Relaxed point defects in GaAs (P42/mnm)

Each is one defect in a periodic cell, named by the atoms that it adds and removes. Nearby atoms may have rearranged, and its site needn't be the most stable one. Unless it was free, the lattice is the bulk crystal's, which may come from another functional.

One interstitial H atom (As8Ga8H), relaxed in r2SCAN with the lattice free:
17
Lattice="6.8282 -0.0093 4.0281 -0.0084 7.0165 4.0281 -6.8282 0.0093 4.0281" pbc="T T T"
As -1.429 1.182 2.017
Ga 1.038 1.475 2.017
Ga -2.373 2.236 4.016
Ga 4.455 2.227 4.046
As 1.983 2.518 4.025
As -1.959 4.68 4.013
H -3.178 0.349 6.045
As -1.759 0.978 6.045
Ga 1.126 1.44 6.045
Ga -1.066 5.717 6.045
As 1.401 6.012 6.045
Ga 2.399 4.97 8.028
As 1.983 2.518 8.064
As -1.959 4.68 8.077
Ga -4.429 4.979 8.09
Ga -0.887 5.634 10.073
As 1.545 6.01 10.073
